Relaxed structures: GaP/AlP on In0.1875Al0.8125P(110)

Each layer is strained to the substrate's lattice, and an alloy is one quasirandom cell.

Bulk GaP, strained in its (110) plane (GaP), relaxed in r2SCAN+rVV10:
{"group": "Imm2", "cell": {"a": 3.806, "b": 3.919, "c": 5.542}, "sites": [["Ga", "2a", 0, 0, 0.2518], ["P", "2b", 0, 0.5, 0.4982]]}

Bulk AlP, strained in its (110) plane (AlP), relaxed in r2SCAN+rVV10:
{"group": "Imm2", "cell": {"a": 3.831, "b": 3.919, "c": 5.542}, "sites": [["Al", "2a", 0, 0, 0.2515], ["P", "2b", 0, 0.5, 0.4985]]}

A superlattice of the two layers (8 Al, 8 Ga and 16 P atoms), relaxed in r2SCAN:
32
Lattice="3.9188 0 0 0 5.542 0 0 0 30.5513" pbc="T T T"
P 1.959 4.167 0.941
Ga 0 5.535 0.946
Ga 1.959 2.765 2.85
P 0 1.398 2.85
P 1.959 4.168 4.755
Ga 0 5.535 4.755
P 0 1.397 6.66
Ga 1.959 2.764 6.66
P 1.959 4.168 8.566
Ga 0 5.535 8.566
P 0 1.397 10.47
Ga 1.959 2.764 10.471
P 1.959 4.169 12.376
Ga 0 5.536 12.376
P 0 1.396 14.285
Ga 1.959 2.764 14.279
P 1.959 4.165 16.194
Al 0 5.531 16.191
P 0 1.392 18.105
Al 1.959 2.76 18.104
P 1.959 4.163 20.018
Al 0 5.531 20.018
P 0 1.392 21.932
Al 1.959 2.76 21.931
P 1.959 4.163 23.845
Al 0 5.531 23.846
P 0 1.392 25.759
Al 1.959 2.76 25.759
P 1.959 4.163 27.673
Al 0 5.531 27.673
P 0 1.394 29.583
Al 1.959 2.76 29.586
